Relaxed point defects in Na2BiLuTe4 (Imma)

Each is one defect in a periodic cell, named by the atoms that it adds and removes. Nearby atoms may have rearranged, and its site needn't be the most stable one. Unless it was free, the lattice is the bulk crystal's, which may come from another functional.

One interstitial H atom (Bi4HLu4Na8Te16, net moment 0.5 μB), relaxed in r2SCAN+rVV10 with the lattice free:
33
Lattice="8.8435 -0.0002 0.0042 8.8435 -8.9608 0.0042 17.6807 -0.0004 -12.566" pbc="T T T"
Bi 22.11 -4.509 -12.534
Na 26.588 -4.516 -12.544
Na 17.689 -0.026 -12.536
Bi 22.163 -0.031 -12.539
Te 28.805 -6.784 -12.442
Te 24.323 -6.716 -12.431
Te 22.197 -8.865 -9.417
Te 26.523 -8.866 -9.365
Lu 28.781 -6.864 -9.389
Lu 24.36 -6.699 -9.391
H 24.356 -4.686 -9.394
Te 17.918 -4.621 -9.382
Te 21.958 -4.621 -9.404
Na 15.516 -2.314 -9.396
Na 19.938 -2.144 -9.393
Te 24.396 -6.716 -6.35
Te 19.914 -6.784 -6.34
Bi 17.765 -4.508 -6.255
Bi 8.868 -0.03 -6.25
Na 13.342 -0.026 -6.253
Na 13.285 -4.515 -6.241
Te 15.546 -2.299 -6.16
Te 11.078 -2.244 -6.15
Na 11.098 -6.768 -3.11
Na 15.519 -6.738 -3.107
Te 8.899 -4.378 -3.142
Te 13.296 -4.378 -3.078
Lu 6.676 -2.287 -3.112
Lu 11.097 -2.255 -3.11
Te 8.871 -0.166 -3.133
Te 13.324 -0.166 -3.087
Te 6.649 -2.298 -0.061
Te 11.116 -2.244 -0.069
